Relaxed structures from a DFT study of the step Si-H* + Hf(NEtMe)4 → Si-NEtMe* + HfH(NEtMe)3 on Si(100)-(2×1), with one H on each dimer atom

They can include metastable forms, forms that only their symmetry keeps from distorting, and reference structures, such as a clean host or a free molecule. Many lattices were held, and may come from another functional. Learned potentials proposed many of the starting structures, and made any amorphous part.

A slab (3 C, 31 H, 1 N and 56 Si atoms), relaxed in r2SCAN+rVV10 with the first 32 atoms held:
91
Lattice="10.8715 0 0 0 10.8715 0 0 0 23" pbc="T T F"
H 0.806 0.806 4.755
H 6.239 0.804 4.75
H 1.912 1.912 4.755
H 7.35 1.914 4.75
H 3.524 3.524 4.755
H 8.957 3.522 4.75
H 4.63 4.63 4.755
H 10.068 4.632 4.75
H 0.804 6.239 4.75
H 6.242 6.242 4.755
H 7.348 7.348 4.755
H 1.914 7.35 4.75
H 3.522 8.957 4.75
H 8.959 8.959 4.755
H 4.632 10.068 4.75
H 10.066 10.066 4.755
Si 0 0 5.678
Si 5.436 0 5.678
Si 2.718 2.718 5.678
Si 8.154 2.718 5.678
Si 0 5.436 5.678
Si 5.436 5.436 5.678
Si 2.718 8.154 5.678
Si 8.154 8.154 5.678
Si 4.077 1.359 7.037
Si 9.513 1.359 7.037
Si 1.359 4.077 7.037
Si 6.795 4.077 7.037
Si 4.077 6.795 7.037
Si 9.513 6.795 7.037
Si 1.359 9.513 7.037
Si 6.795 9.513 7.037
Si 8.13 0.024 8.392
Si 5.46 2.693 8.391
Si 10.848 2.741 8.39
Si 8.176 5.414 8.391
Si 2.695 5.458 8.391
Si 0.023 8.13 8.39
Si 5.414 8.178 8.391
Si 2.741 10.849 8.39
Si 1.359 1.359 9.661
Si 4.077 4.075 9.662
Si 6.799 6.801 9.666
Si 9.511 9.511 9.662
Si 6.793 1.358 9.833
Si 9.508 4.074 9.827
Si 1.36 6.796 9.828
Si 4.08 9.518 9.827
Si 2.719 2.716 10.975
Si 5.439 5.436 10.971
Si 8.154 8.162 10.985
Si 0.001 10.868 10.973
Si 8.153 2.714 11.233
Si 10.869 5.432 11.22
Si 2.724 8.157 11.221
Si 5.441 10.868 11.236
Si 9.591 1.274 12.468
Si 4.002 1.436 12.472
Si 1.429 3.999 12.459
Si 6.716 4.155 12.47
Si 4.157 6.723 12.456
Si 9.44 6.865 12.462
Si 6.889 9.453 12.488
Si 1.291 9.589 12.458
Si 2.209 0.508 13.685
Si 0.506 2.21 13.682
Si 4.909 3.247 13.679
Si 3.211 4.944 13.668
Si 7.647 5.946 13.683
Si 5.944 7.65 13.676
Si 10.392 8.638 13.675
Si 8.708 10.361 13.734
H 7.767 1.847 14.7
H 2.583 0.127 15.079
H 0.131 2.595 15.075
H 5.256 2.91 15.09
H 2.838 5.319 15.064
H 8.022 5.569 15.08
H 5.552 8.004 15.073
H 10.801 8.246 15.057
N 8.396 10.848 15.366
H 6.537 0.952 15.591
C 7.615 1.193 15.571
H 8.663 8.903 16.12
C 8.185 9.845 16.4
H 7.113 9.646 16.561
C 7.991 1.958 16.83
H 9.059 2.191 16.834
H 7.43 2.896 16.874
H 8.62 10.162 17.354
H 7.756 1.391 17.734

A slab (3 C, 31 H, 1 N and 56 Si atoms), relaxed in rev-vdW-DF2 with the first 32 atoms held:
91
Lattice="10.8715 0 0 0 10.8715 0 0 0 23" pbc="T T F"
H 0.806 0.806 4.755
H 6.239 0.804 4.75
H 1.912 1.912 4.755
H 7.35 1.914 4.75
H 3.524 3.524 4.755
H 8.957 3.522 4.75
H 4.63 4.63 4.755
H 10.068 4.632 4.75
H 0.804 6.239 4.75
H 6.242 6.242 4.755
H 7.348 7.348 4.755
H 1.914 7.35 4.75
H 3.522 8.957 4.75
H 8.959 8.959 4.755
H 4.632 10.068 4.75
H 10.066 10.066 4.755
Si 0 0 5.678
Si 5.436 0 5.678
Si 2.718 2.718 5.678
Si 8.154 2.718 5.678
Si 0 5.436 5.678
Si 5.436 5.436 5.678
Si 2.718 8.154 5.678
Si 8.154 8.154 5.678
Si 4.077 1.359 7.037
Si 9.513 1.359 7.037
Si 1.359 4.077 7.037
Si 6.795 4.077 7.037
Si 4.077 6.795 7.037
Si 9.513 6.795 7.037
Si 1.359 9.513 7.037
Si 6.795 9.513 7.037
Si 8.13 0.023 8.405
Si 5.46 2.693 8.404
Si 10.848 2.74 8.403
Si 8.175 5.414 8.403
Si 2.695 5.458 8.403
Si 0.022 8.131 8.403
Si 5.414 8.178 8.403
Si 2.741 10.85 8.401
Si 1.359 1.359 9.686
Si 4.077 4.074 9.686
Si 6.799 6.8 9.69
Si 9.511 9.51 9.688
Si 9.506 4.072 9.847
Si 1.358 6.794 9.848
Si 4.081 9.519 9.847
Si 6.792 1.357 9.854
Si 2.718 2.715 11.012
Si 5.438 5.436 11.007
Si 8.152 8.161 11.022
Si 0 10.868 11.009
Si 10.866 5.429 11.248
Si 2.724 8.157 11.246
Si 8.152 2.713 11.264
Si 5.44 10.867 11.268
Si 9.588 1.276 12.514
Si 4.003 1.434 12.516
Si 1.424 4 12.501
Si 6.715 4.152 12.515
Si 4.153 6.726 12.497
Si 9.44 6.86 12.505
Si 6.886 9.454 12.533
Si 1.294 9.586 12.5
Si 2.211 0.503 13.741
Si 0.503 2.213 13.739
Si 4.904 3.248 13.734
Si 3.201 4.951 13.72
Si 7.648 5.942 13.74
Si 5.938 7.652 13.731
Si 10.398 8.63 13.728
Si 8.709 10.357 13.785
H 7.752 1.844 14.731
H 2.594 0.113 15.145
H 0.124 2.608 15.142
H 2.822 5.335 15.127
H 8.031 5.556 15.147
H 5.536 8.014 15.137
H 10.815 8.23 15.121
H 5.251 2.906 15.157
N 8.391 10.849 15.429
C 7.61 1.201 15.622
H 6.523 0.957 15.658
H 8.685 8.903 16.199
C 8.173 9.841 16.463
H 7.093 9.617 16.598
C 7.998 1.993 16.867
H 9.074 2.232 16.853
H 7.431 2.938 16.901
H 8.577 10.174 17.435
H 7.776 1.439 17.792

A slab (3 C, 31 H, 1 N and 56 Si atoms), relaxed in PBEsol with the first 32 atoms held:
91
Lattice="10.8715 0 0 0 10.8715 0 0 0 23" pbc="T T F"
H 0.806 0.806 4.755
H 6.239 0.804 4.75
H 1.912 1.912 4.755
H 7.35 1.914 4.75
H 3.524 3.524 4.755
H 8.957 3.522 4.75
H 4.63 4.63 4.755
H 10.068 4.632 4.75
H 0.804 6.239 4.75
H 6.242 6.242 4.755
H 7.348 7.348 4.755
H 1.914 7.35 4.75
H 3.522 8.957 4.75
H 8.959 8.959 4.755
H 4.632 10.068 4.75
H 10.066 10.066 4.755
Si 0 0 5.678
Si 5.436 0 5.678
Si 2.718 2.718 5.678
Si 8.154 2.718 5.678
Si 0 5.436 5.678
Si 5.436 5.436 5.678
Si 2.718 8.154 5.678
Si 8.154 8.154 5.678
Si 4.077 1.359 7.037
Si 9.513 1.359 7.037
Si 1.359 4.077 7.037
Si 6.795 4.077 7.037
Si 4.077 6.795 7.037
Si 9.513 6.795 7.037
Si 1.359 9.513 7.037
Si 6.795 9.513 7.037
Si 8.129 0.025 8.391
Si 5.462 2.692 8.391
Si 10.846 2.742 8.391
Si 8.176 5.414 8.392
Si 2.693 5.46 8.39
Si 0.024 8.129 8.39
Si 5.412 8.179 8.391
Si 2.74 10.848 8.391
Si 1.355 1.358 9.664
Si 4.078 4.076 9.659
Si 6.8 6.803 9.667
Si 9.512 9.512 9.661
Si 6.794 1.357 9.833
Si 9.509 4.074 9.829
Si 1.36 6.796 9.829
Si 4.078 9.516 9.828
Si 2.719 2.717 10.974
Si 5.437 5.437 10.972
Si 8.155 8.165 10.989
Si 10.868 10.868 10.981
Si 8.154 2.714 11.23
Si 10.87 5.432 11.221
Si 2.722 8.156 11.223
Si 5.442 10.864 11.232
Si 9.586 1.28 12.475
Si 4.003 1.432 12.462
Si 1.433 4.001 12.458
Si 6.717 4.153 12.464
Si 4.155 6.722 12.457
Si 9.441 6.865 12.462
Si 6.89 9.458 12.49
Si 1.287 9.585 12.462
Si 2.209 0.508 13.675
Si 0.515 2.208 13.673
Si 4.913 3.239 13.67
Si 3.221 4.935 13.667
Si 7.643 5.948 13.673
Si 5.948 7.647 13.668
Si 10.379 8.643 13.676
Si 8.703 10.369 13.746
H 7.907 1.9 14.769
H 2.584 0.135 15.086
H 0.149 2.591 15.084
H 5.273 2.881 15.089
H 2.849 5.307 15.079
H 8.015 5.572 15.085
H 5.563 7.999 15.082
H 10.783 8.249 15.075
N 8.419 10.848 15.391
C 7.774 1.253 15.66
H 6.674 1.112 15.773
H 8.666 8.886 16.111
C 8.211 9.844 16.416
H 7.131 9.662 16.609
H 9.407 2.139 16.783
C 8.321 1.97 16.883
H 7.826 2.949 16.996
H 8.683 10.14 17.371
H 8.141 1.4 17.81
